Relaxed structures from a DFT study of C on As's site at the Ga core of the Lomer edge dislocation in GaAs (F-43m)

They can include metastable forms and reference structures, such as a clean host or a free molecule. Learned potentials proposed many of the starting structures, and made any amorphous part.

Carriers that the clean core traps (280 As and 280 Ga atoms, charge +2), relaxed in r2SCAN:
560
Lattice="19.9079 -20.1493 -2.0116 19.9108 20.1493 1.9971 0 0 16.0337" pbc="T T T"
Ga 19.947 -18.002 -0.007
As 22.042 -16.561 -0.008
As 18.072 -16.511 -0.007
Ga 24.435 -12.279 -0.009
Ga 20.443 -12.25 -0.008
Ga 16.549 -12.146 -0.005
Ga 12.632 -11.983 -0.005
As 26.511 -10.877 -0.01
As 18.533 -10.755 -0.006
As 22.455 -10.812 -0.009
As 10.615 -10.679 -0.002
As 14.64 -10.684 -0.003
Ga 8.628 -6.69 0
Ga 12.602 -6.69 -0.002
Ga 16.514 -6.576 -0.004
Ga 20.38 -6.482 -0.007
Ga 24.384 -6.468 -0.01
Ga 28.47 -6.373 -0.011
Ga 32.58 -6.373 -0.012
As 10.614 -5.374 0.006
As 6.72 -5.241 0.014
As 14.509 -5.24 0.012
As 18.363 -5.043 -0.003
As 22.323 -5.028 -0.008
As 26.358 -4.973 -0.01
As 34.691 -4.973 -0.012
As 30.525 -4.851 -0.011
Ga 5.53 -0.819 0.01
Ga 15.7 -0.818 0.006
Ga 1.528 -0.743 0.001
Ga 19.703 -0.743 -0.005
Ga 23.733 -0.699 -0.008
Ga 37.317 -0.698 -0.013
Ga 27.822 -0.62 -0.01
Ga 33.229 -0.62 -0.012
Ga 9.4 -1.184 0.053
Ga 11.83 -1.183 0.052
As 19.55 -19.402 1.997
Ga 18.292 -15.097 1.997
Ga 22.258 -15.137 1.996
As 20.328 -13.672 1.996
As 24.346 -13.733 1.995
As 16.477 -13.52 1.999
Ga 18.536 -9.364 1.998
Ga 22.46 -9.368 1.995
Ga 26.503 -9.387 1.994
Ga 30.525 -9.391 1.993
Ga 10.615 -9.34 2.002
Ga 14.631 -9.339 1.999
As 8.605 -8.024 2.005
As 12.624 -8.023 2.003
As 16.58 -7.937 2.002
As 20.475 -7.902 1.998
As 24.465 -7.927 1.995
As 28.512 -7.869 1.993
Ga 10.615 -4.029 2.006
Ga 6.832 -3.86 2.006
Ga 14.399 -3.859 2.004
Ga 18.174 -3.628 1.999
Ga 22.139 -3.597 1.996
Ga 26.225 -3.518 1.994
Ga 34.826 -3.519 1.992
Ga 30.525 -3.358 1.993
As 8.788 -2.517 2.008
As 12.441 -2.516 2.008
As 5.11 -2.214 2.007
As 16.12 -2.213 2.003
As 20.055 -2.147 1.998
As 24.062 -2.116 1.996
As 36.988 -2.116 1.991
As 28.225 -2.022 1.994
As 32.825 -2.022 1.992
Ga 8.186 1.934 2.016
Ga 13.046 1.935 2.013
Ga 4.051 2.106 2.007
Ga 17.181 2.106 2.001
Ga 21.193 2.147 1.997
Ga 25.13 2.204 1.996
Ga 35.922 2.205 1.99
Ga 28.794 2.68 1.993
Ga 32.26 2.682 1.992
As 10.616 3.122 2.004
As 6.24 3.477 2.003
As 14.992 3.477 2.001
As 19.098 3.588 1.997
As 23.069 3.637 1.997
As 26.771 3.931 1.994
As 34.282 3.933 1.992
As 30.526 4.278 1.993
Ga 8.601 7.735 2.004
Ga 12.632 7.735 2.003
Ga 16.706 7.87 1.999
Ga 20.699 7.899 1.997
Ga 24.592 8.001 1.996
Ga 28.509 8.165 1.994
As 10.616 9.254 2.001
As 14.63 9.272 2
As 18.686 9.336 1.998
As 22.608 9.393 1.996
As 26.5 9.464 1.997
Ga 24.626 13.572 1.998
Ga 16.758 13.681 1.999
Ga 20.761 13.667 1.998
As 18.818 15.121 1.998
As 22.777 15.105 2.001
Ga 19.947 -18.002 4
As 22.042 -16.561 4
As 18.072 -16.511 4.001
Ga 20.443 -12.25 4
Ga 24.435 -12.279 3.999
Ga 16.548 -12.144 4.002
Ga 12.632 -11.983 4.003
As 26.511 -10.877 3.998
As 18.533 -10.756 4.002
As 22.455 -10.812 3.999
As 10.615 -10.68 4.004
As 14.639 -10.681 4.003
Ga 8.629 -6.679 4.005
Ga 12.601 -6.678 4.003
Ga 16.504 -6.564 4.002
Ga 20.376 -6.479 4
Ga 24.383 -6.467 3.999
Ga 28.47 -6.373 3.997
Ga 32.58 -6.373 3.996
As 10.614 -5.368 4.004
As 6.726 -5.225 4.005
As 14.504 -5.225 4.003
As 18.36 -5.04 4.001
As 22.322 -5.027 4
As 26.358 -4.972 3.998
As 34.692 -4.973 3.996
As 30.525 -4.851 3.997
Ga 9.398 -1.225 4.004
Ga 11.832 -1.224 4.004
Ga 5.544 -0.814 4.006
Ga 15.686 -0.813 4.002
Ga 1.532 -0.741 4.008
Ga 19.699 -0.741 4.001
Ga 23.732 -0.698 4
Ga 37.318 -0.698 3.995
Ga 27.822 -0.62 3.998
Ga 33.228 -0.62 3.996
As 7.747 0.535 4.006
As 13.483 0.536 4.003
As 3.671 0.7 4.007
As 17.559 0.7 4.001
As 21.589 0.747 4
As 25.625 0.818 4
As 35.426 0.819 3.994
As 29.284 1.344 3.998
As 31.77 1.346 3.997
Ga 10.616 4.657 4.004
Ga 6.404 4.924 4.006
Ga 14.828 4.924 4.003
Ga 18.883 5.012 4.001
Ga 22.849 5.051 4.001
Ga 26.679 5.302 3.998
Ga 34.374 5.304 3.996
Ga 30.526 5.576 3.997
As 8.581 6.225 4.005
As 12.651 6.225 4.004
As 16.794 6.416 4.003
As 20.813 6.477 4.001
As 24.664 6.628 4
As 28.515 6.834 3.998
As 32.536 6.835 3.996
Ga 14.639 10.762 4.003
Ga 18.681 10.781 4.003
Ga 22.605 10.784 4.001
Ga 26.51 10.81 3.999
As 16.676 12.222 4.003
As 20.666 12.246 4.002
As 24.56 12.211 4.003
As 12.63 12.28 4.004
Ga 22.967 16.521 4.002
Ga 19.003 16.552 4.002
As 21.087 18.002 4.001
As 19.549 -19.402 6.005
Ga 18.292 -15.097 6.004
Ga 22.259 -15.138 6.003
As 20.329 -13.672 6.005
As 24.347 -13.733 6.003
As 16.477 -13.52 6.006
Ga 18.537 -9.364 6.005
Ga 22.461 -9.368 6.003
Ga 26.503 -9.387 6.002
Ga 30.525 -9.391 6
Ga 10.615 -9.339 6.007
Ga 14.631 -9.338 6.006
As 8.605 -8.024 6.006
As 12.624 -8.023 6.004
As 16.581 -7.937 6.003
As 20.475 -7.902 6.004
As 24.466 -7.927 6.003
As 28.512 -7.87 6.001
Ga 10.615 -4.029 6.002
Ga 6.832 -3.86 6.004
Ga 14.399 -3.859 6.003
Ga 18.174 -3.628 6.003
Ga 22.139 -3.597 6.004
Ga 26.225 -3.518 6.002
Ga 34.825 -3.519 6
Ga 30.525 -3.359 6.001
As 8.789 -2.516 6.001
As 12.441 -2.517 6
As 5.11 -2.214 6.006
As 16.12 -2.213 6.001
As 20.055 -2.147 6.004
As 24.062 -2.116 6.003
As 36.988 -2.116 5.999
As 28.225 -2.022 6.002
As 32.825 -2.022 6
Ga 8.185 1.934 5.995
Ga 13.046 1.935 5.993
Ga 4.051 2.106 6.008
Ga 17.181 2.106 6.002
Ga 21.193 2.147 6.004
Ga 25.13 2.204 6.004
Ga 35.921 2.205 5.998
Ga 28.794 2.68 6.002
Ga 32.26 2.682 6.001
As 10.616 3.122 6.005
As 6.239 3.477 6.008
As 14.992 3.477 6.005
As 19.098 3.588 6.005
As 23.068 3.637 6.005
As 26.771 3.931 6.002
As 34.282 3.933 6
As 30.526 4.278 6.001
Ga 8.601 7.735 6.006
Ga 12.632 7.735 6.005
Ga 16.706 7.87 6.006
Ga 20.699 7.898 6.005
Ga 24.594 8.004 6.003
Ga 28.509 8.166 6.002
As 10.616 9.254 6.008
As 14.63 9.272 6.007
As 18.686 9.336 6.007
As 22.608 9.393 6.004
As 26.502 9.467 6.003
Ga 24.637 13.584 6.003
Ga 16.759 13.681 6.007
Ga 20.765 13.67 6.005
As 18.819 15.122 6.006
As 22.78 15.109 6.005
Ga 19.948 -18.003 8.008
As 22.045 -16.562 8.008
As 18.073 -16.511 8.009
Ga 20.444 -12.25 8.009
Ga 24.436 -12.28 8.007
Ga 16.55 -12.146 8.01
Ga 12.632 -11.983 8.011
As 26.512 -10.878 8.006
As 18.534 -10.755 8.01
As 22.456 -10.813 8.007
As 10.615 -10.679 8.011
As 14.641 -10.684 8.008
Ga 8.628 -6.69 8.01
Ga 12.602 -6.689 8.009
Ga 16.515 -6.576 8.008
Ga 20.38 -6.482 8.007
Ga 24.384 -6.468 8.007
Ga 28.47 -6.373 8.006
Ga 32.58 -6.373 8.005
As 10.614 -5.374 8.002
As 6.72 -5.241 7.997
As 14.51 -5.24 7.995
As 18.363 -5.043 8.005
As 22.323 -5.028 8.007
As 26.359 -4.973 8.006
As 34.691 -4.973 8.004
As 30.525 -4.851 8.005
Ga 9.4 -1.183 7.956
Ga 11.83 -1.183 7.956
Ga 5.531 -0.819 8.002
Ga 15.7 -0.818 7.998
Ga 1.528 -0.743 8.014
Ga 19.703 -0.743 8.007
Ga 23.733 -0.699 8.008
Ga 37.317 -0.699 8.003
Ga 27.822 -0.62 8.006
Ga 33.228 -0.62 8.004
As 7.731 0.544 7.999
As 13.5 0.544 7.997
As 3.668 0.702 8.013
As 17.562 0.702 8.007
As 21.59 0.747 8.008
As 25.625 0.818 8.008
As 35.426 0.819 8.003
As 29.284 1.344 8.006
As 31.77 1.346 8.005
Ga 10.616 4.666 7.995
Ga 6.406 4.925 8.009
Ga 14.827 4.924 8.006
Ga 18.882 5.012 8.008
Ga 22.849 5.052 8.008
Ga 26.679 5.302 8.007
Ga 34.374 5.304 8.004
Ga 30.526 5.576 8.005
As 8.581 6.228 8.01
As 12.652 6.228 8.009
As 16.793 6.416 8.011
As 20.812 6.476 8.01
As 24.664 6.628 8.007
As 28.515 6.834 8.006
As 32.536 6.835 8.004
Ga 14.638 10.762 8.011
Ga 18.681 10.78 8.01
Ga 22.605 10.785 8.007
Ga 26.51 10.81 8.007
As 16.675 12.221 8.011
As 20.666 12.246 8.008
As 24.56 12.212 8.004
As 12.63 12.28 8.012
Ga 22.968 16.521 8.007
Ga 19.003 16.552 8.01
As 21.086 18.002 8.008
As 8.802 -2.57 9.923
As 12.428 -2.571 9.923
As 19.546 -19.4 10.014
Ga 18.293 -15.097 10.013
Ga 22.26 -15.138 10.013
As 20.33 -13.673 10.013
As 24.349 -13.735 10.011
As 16.478 -13.52 10.015
Ga 18.539 -9.366 10.015
Ga 22.462 -9.369 10.012
Ga 26.504 -9.388 10.011
Ga 30.525 -9.392 10.01
Ga 10.615 -9.345 10.017
Ga 14.636 -9.346 10.013
As 8.601 -8.032 10.011
As 12.628 -8.032 10.01
As 16.582 -7.939 10.014
As 20.476 -7.903 10.012
As 24.467 -7.928 10.011
As 28.512 -7.87 10.01
Ga 10.615 -4.105 10.04
Ga 6.794 -3.899 10.004
Ga 14.437 -3.899 10.002
Ga 18.184 -3.64 10.01
Ga 22.141 -3.6 10.012
Ga 26.226 -3.519 10.011
Ga 34.825 -3.519 10.009
Ga 30.525 -3.359 10.01
As 5.105 -2.219 10.007
As 16.126 -2.219 10.002
As 20.056 -2.149 10.011
As 24.062 -2.117 10.012
As 36.987 -2.116 10.007
As 28.225 -2.022 10.011
As 32.825 -2.022 10.009
Ga 8.206 1.948 9.968
Ga 13.025 1.947 9.965
Ga 4.057 2.107 10.01
Ga 17.175 2.107 10.004
Ga 21.192 2.147 10.012
Ga 25.129 2.204 10.012
Ga 35.922 2.205 10.007
Ga 28.794 2.681 10.01
Ga 32.26 2.683 10.009
As 10.616 3.139 10.007
As 6.249 3.479 10.017
As 14.982 3.479 10.014
As 19.094 3.588 10.013
As 23.067 3.637 10.013
As 26.77 3.931 10.011
As 34.283 3.933 10.009
As 30.526 4.278 10.01
Ga 8.602 7.734 10.015
Ga 12.631 7.734 10.014
Ga 16.705 7.869 10.015
Ga 20.698 7.898 10.013
Ga 24.592 8.002 10.011
Ga 28.509 8.165 10.01
As 10.616 9.254 10.016
As 14.629 9.271 10.015
As 18.685 9.335 10.015
As 22.607 9.393 10.012
As 26.5 9.464 10.009
Ga 24.627 13.573 10.009
Ga 16.758 13.68 10.015
Ga 20.761 13.667 10.013
As 18.818 15.121 10.013
As 22.778 15.105 10.008
Ga 19.948 -18.002 12.019
As 22.045 -16.561 12.017
As 18.073 -16.511 12.018
Ga 20.444 -12.251 12.017
Ga 24.436 -12.28 12.016
Ga 16.55 -12.146 12.019
Ga 12.633 -11.985 12.02
As 26.512 -10.878 12.015
As 18.534 -10.757 12.018
As 22.456 -10.813 12.016
As 10.615 -10.681 12.021
As 14.64 -10.683 12.019
Ga 8.606 -6.713 12.022
Ga 12.624 -6.712 12.02
Ga 16.516 -6.576 12.019
Ga 20.381 -6.484 12.017
Ga 24.385 -6.469 12.015
Ga 28.47 -6.374 12.014
Ga 32.58 -6.374 12.013
As 10.615 -5.426 12.021
As 6.721 -5.234 12.022
As 14.509 -5.234 12.02
As 18.364 -5.043 12.018
As 22.324 -5.029 12.017
As 26.359 -4.973 12.015
As 34.691 -4.973 12.013
As 30.525 -4.851 12.014
Ga 8.766 -1.479 12.021
Ga 12.464 -1.479 12.021
Ga 5.468 -0.843 12.023
Ga 15.763 -0.843 12.019
Ga 1.518 -0.749 12.024
Ga 19.713 -0.749 12.018
Ga 23.735 -0.7 12.016
Ga 37.315 -0.699 12.012
Ga 27.822 -0.621 12.015
Ga 33.228 -0.621 12.013
As 7.709 0.619 12.023
As 13.522 0.619 12.02
As 3.651 0.716 12.024
As 17.58 0.716 12.018
As 21.593 0.749 12.017
As 25.626 0.818 12.017
As 35.425 0.819 12.011
As 29.285 1.344 12.015
As 31.77 1.347 12.013
Ga 10.616 4.666 12.021
Ga 6.41 4.925 12.023
Ga 14.822 4.924 12.02
Ga 18.881 5.011 12.018
Ga 22.848 5.051 12.017
Ga 26.678 5.302 12.015
Ga 34.374 5.304 12.013
Ga 30.526 5.576 12.014
As 8.582 6.229 12.022
As 12.65 6.228 12.021
As 16.791 6.414 12.019
As 20.811 6.476 12.018
As 24.663 6.628 12.015
As 28.515 6.834 12.014
As 32.536 6.835 12.013
Ga 14.638 10.761 12.02
Ga 18.68 10.78 12.019
Ga 22.603 10.783 12.017
Ga 26.505 10.803 12.013
As 16.675 12.221 12.019
As 20.665 12.246 12.017
As 24.559 12.21 12.015
As 12.629 12.279 12.021
Ga 19.001 16.549 12.018
Ga 22.958 16.509 12.014
As 21.085 18.001 12.015
As 19.549 -19.401 14.023
Ga 18.292 -15.097 14.022
Ga 22.258 -15.137 14.022
As 20.329 -13.672 14.021
As 24.347 -13.733 14.02
As 16.477 -13.52 14.024
Ga 18.539 -9.366 14.022
Ga 22.462 -9.369 14.02
Ga 26.504 -9.388 14.02
Ga 30.525 -9.391 14.019
Ga 10.615 -9.345 14.025
Ga 14.636 -9.346 14.026
As 8.601 -8.032 14.032
As 12.628 -8.032 14.031
As 16.582 -7.939 14.024
As 20.476 -7.903 14.022
As 24.466 -7.928 14.02
As 28.512 -7.87 14.019
Ga 10.615 -4.105 14.002
Ga 6.793 -3.899 14.041
Ga 14.437 -3.899 14.038
Ga 18.184 -3.64 14.026
Ga 22.141 -3.6 14.021
Ga 26.226 -3.519 14.019
Ga 34.825 -3.519 14.017
Ga 30.525 -3.359 14.018
As 5.105 -2.219 14.04
As 16.125 -2.219 14.036
As 20.056 -2.149 14.024
As 24.062 -2.117 14.021
As 36.987 -2.116 14.016
As 28.225 -2.022 14.019
As 32.825 -2.022 14.017
Ga 4.057 2.107 14.038
Ga 17.175 2.107 14.032
Ga 21.192 2.146 14.023
Ga 25.129 2.204 14.021
Ga 35.922 2.205 14.015
Ga 28.794 2.681 14.019
Ga 32.26 2.683 14.018
As 10.616 3.14 14.036
As 6.249 3.479 14.029
As 14.982 3.479 14.026
As 19.095 3.588 14.023
As 23.067 3.637 14.022
As 26.77 3.931 14.019
As 34.283 3.933 14.017
As 30.526 4.278 14.018
Ga 8.603 7.734 14.028
Ga 12.63 7.734 14.027
Ga 16.705 7.869 14.024
Ga 20.697 7.897 14.022
Ga 24.592 8.001 14.02
Ga 28.508 8.164 14.019
As 10.616 9.254 14.026
As 14.629 9.271 14.024
As 18.685 9.335 14.023
As 22.607 9.392 14.02
As 26.5 9.465 14.02
Ga 24.626 13.573 14.02
Ga 16.757 13.68 14.024
Ga 20.76 13.665 14.022
As 18.818 15.121 14.023
As 22.776 15.105 14.021
As 8.802 -2.571 14.12
As 12.428 -2.57 14.119
Ga 8.206 1.948 14.078
Ga 13.025 1.947 14.074
As 7.731 0.544 16.046
As 13.499 0.544 16.043
As 3.668 0.702 16.035
As 17.562 0.702 16.029
As 21.59 0.747 16.026
As 25.625 0.818 16.025
As 35.426 0.819 16.02
As 29.284 1.344 16.023
As 31.77 1.346 16.022
Ga 10.616 4.667 16.047
Ga 6.406 4.925 16.036
Ga 14.827 4.924 16.033
Ga 18.882 5.011 16.028
Ga 22.849 5.051 16.026
Ga 26.679 5.302 16.024
Ga 34.374 5.304 16.021
Ga 30.526 5.576 16.022
As 8.58 6.228 16.033
As 12.652 6.228 16.032
As 16.793 6.416 16.028
As 20.812 6.476 16.026
As 24.664 6.628 16.024
As 28.515 6.834 16.024
As 32.536 6.835 16.022
Ga 14.638 10.761 16.029
Ga 18.68 10.779 16.027
Ga 22.603 10.783 16.025
Ga 26.505 10.802 16.026
As 16.675 12.221 16.028
As 20.665 12.246 16.027
As 24.559 12.21 16.025
As 12.63 12.279 16.029
Ga 19.001 16.549 16.027
Ga 22.958 16.509 16.029
As 21.085 18.001 16.028
